Relaxed structures: Fm-3m MgO(100) on R-3m Cs2O(10-14)

4 cells of MgO(100) on 1 of Cs2O(10-14), with [001] along [1-210]; the film is strained by −0.7% and −4.2% in the plane and +1.7% along its normal. The learned potential PET-MAD placed the film on the substrate, for up to three pairs of terminations. DFT then relaxed up to 6 Å on each side of the interface, with the rest of the substrate held and the rest of the film rigid, and the same atoms of each slab alone.

The interface (14 Cs, 36 Mg and 43 O atoms), relaxed in r2SCAN+rVV10:
93
Lattice="4.1547 0 0 0 8.0178 0 0 0 51.2" pbc="T T F"
Cs 2.058 0.737 6.807
Cs 2.069 4.386 7.114
O 4.131 2.345 7.483
O 2.074 5.192 9.832
Cs 4.15 7.126 9.905
Cs 0.002 3.229 10.065
Cs 2.077 5.491 12.724
Cs 2.077 1.339 12.831
O 0 7.424 12.778
Cs 0 7.644 15.607
O 2.077 1.559 15.661
Cs 0 3.492 15.714
Cs 2.077 1.779 18.49
O 0 3.712 18.544
Cs 2.077 5.645 18.597
Cs 0.005 4.059 21.374
O 2.078 6.004 21.36
Cs 4.15 7.835 21.65
Cs 2.067 1.758 24.393
Cs 2.07 5.991 24.366
O 4.144 7.99 24.638
Mg 4.143 7.975 26.703
O 2.066 7.988 27.202
O 4.142 1.982 27.258
O 2.065 3.971 27.281
O 4.142 5.964 27.267
Mg 4.143 3.973 27.394
Mg 2.066 1.946 27.48
Mg 2.065 6.006 27.462
Mg 4.143 1.929 29.48
O 2.065 1.972 29.489
Mg 2.065 3.976 29.521
O 4.142 3.973 29.475
O 2.065 5.978 29.483
Mg 4.142 6.02 29.472
Mg 2.065 7.982 29.465
O 4.142 7.984 29.566
Mg 2.065 1.962 31.641
O 4.142 1.98 31.632
O 2.065 3.975 31.62
Mg 4.142 3.975 31.631
Mg 2.065 5.987 31.639
O 4.142 5.969 31.631
O 2.065 7.983 31.643
Mg 4.142 7.983 31.629
O 2.065 1.97 33.767
Mg 4.142 1.97 33.767
Mg 2.065 3.974 33.767
O 4.142 3.974 33.767
O 2.065 5.979 33.767
Mg 4.142 5.979 33.767
Mg 2.065 7.983 33.767
O 4.142 7.983 33.767
Mg 2.065 1.97 35.894
O 4.142 1.97 35.894
O 2.065 3.974 35.894
Mg 4.142 3.974 35.894
Mg 2.065 5.979 35.894
O 4.142 5.979 35.894
O 2.065 7.983 35.894
Mg 4.142 7.983 35.894
O 2.065 1.97 38.022
Mg 4.142 1.97 38.022
Mg 2.065 3.974 38.022
O 4.142 3.974 38.022
O 2.065 5.979 38.022
Mg 4.142 5.979 38.022
Mg 2.065 7.983 38.022
O 4.142 7.983 38.022
O 4.141 1.969 40.132
O 2.064 3.973 40.132
O 4.141 5.978 40.132
O 2.064 7.982 40.132
Mg 2.064 1.968 40.152
Mg 4.141 3.973 40.152
Mg 2.064 5.977 40.152
Mg 4.141 7.982 40.152
O 2.063 1.968 42.256
Mg 4.141 1.967 42.275
Mg 2.064 3.972 42.275
O 4.141 3.972 42.256
O 2.063 5.976 42.256
Mg 4.141 5.976 42.275
Mg 2.064 7.98 42.275
O 4.141 7.981 42.256
Mg 2.064 1.966 44.395
O 4.141 1.967 44.406
O 2.064 3.971 44.406
Mg 4.141 3.971 44.395
Mg 2.064 5.975 44.395
O 4.141 5.976 44.406
O 2.064 7.98 44.406
Mg 4.141 7.98 44.395

The strained slab of Fm-3m MgO(100) alone (36 Mg and 36 O atoms), relaxed in r2SCAN+rVV10:
72
Lattice="4.1547 0 0 0 8.0178 0 0 0 30.24" pbc="T T F"
Mg 2.064 1.97 6.606
O 4.142 1.97 6.568
O 2.064 3.975 6.568
Mg 4.142 3.975 6.606
Mg 2.064 5.979 6.606
O 4.142 5.979 6.568
O 2.064 7.984 6.568
Mg 4.142 7.984 6.606
O 2.065 1.97 8.727
Mg 4.142 1.97 8.721
Mg 2.065 3.975 8.721
O 4.142 3.975 8.727
O 2.065 5.979 8.727
Mg 4.142 5.979 8.721
Mg 2.065 7.984 8.721
O 4.142 7.984 8.727
Mg 2.065 1.971 10.859
O 4.142 1.971 10.859
O 2.065 3.975 10.859
Mg 4.142 3.975 10.859
Mg 2.065 5.979 10.859
O 4.142 5.979 10.859
O 2.065 7.984 10.859
Mg 4.142 7.984 10.859
O 2.065 1.971 12.993
Mg 4.142 1.971 12.993
Mg 2.065 3.975 12.993
O 4.142 3.975 12.993
O 2.065 5.98 12.993
Mg 4.142 5.98 12.993
Mg 2.065 7.984 12.993
O 4.142 7.984 12.993
Mg 2.065 1.971 15.12
O 4.142 1.971 15.12
O 2.065 3.975 15.12
Mg 4.142 3.975 15.12
Mg 2.065 5.98 15.12
O 4.142 5.98 15.12
O 2.065 7.984 15.12
Mg 4.142 7.984 15.12
O 2.065 1.971 17.248
Mg 4.142 1.971 17.248
Mg 2.065 3.975 17.248
O 4.142 3.975 17.248
O 2.065 5.98 17.248
Mg 4.142 5.98 17.248
Mg 2.065 7.984 17.248
O 4.142 7.984 17.248
Mg 2.063 1.969 19.378
O 4.141 1.97 19.358
O 2.064 3.974 19.358
Mg 4.141 3.974 19.378
Mg 2.063 5.978 19.378
O 4.141 5.978 19.358
O 2.064 7.983 19.358
Mg 4.141 7.983 19.378
O 2.063 1.968 21.482
Mg 4.141 1.968 21.501
Mg 2.064 3.972 21.501
O 4.14 3.973 21.482
O 2.063 5.977 21.482
Mg 4.141 5.977 21.501
Mg 2.064 7.981 21.501
O 4.14 7.982 21.482
Mg 2.064 1.967 23.621
O 4.141 1.968 23.632
O 2.064 3.972 23.632
Mg 4.141 3.972 23.621
Mg 2.064 5.976 23.621
O 4.141 5.976 23.632
O 2.064 7.981 23.632
Mg 4.141 7.981 23.621
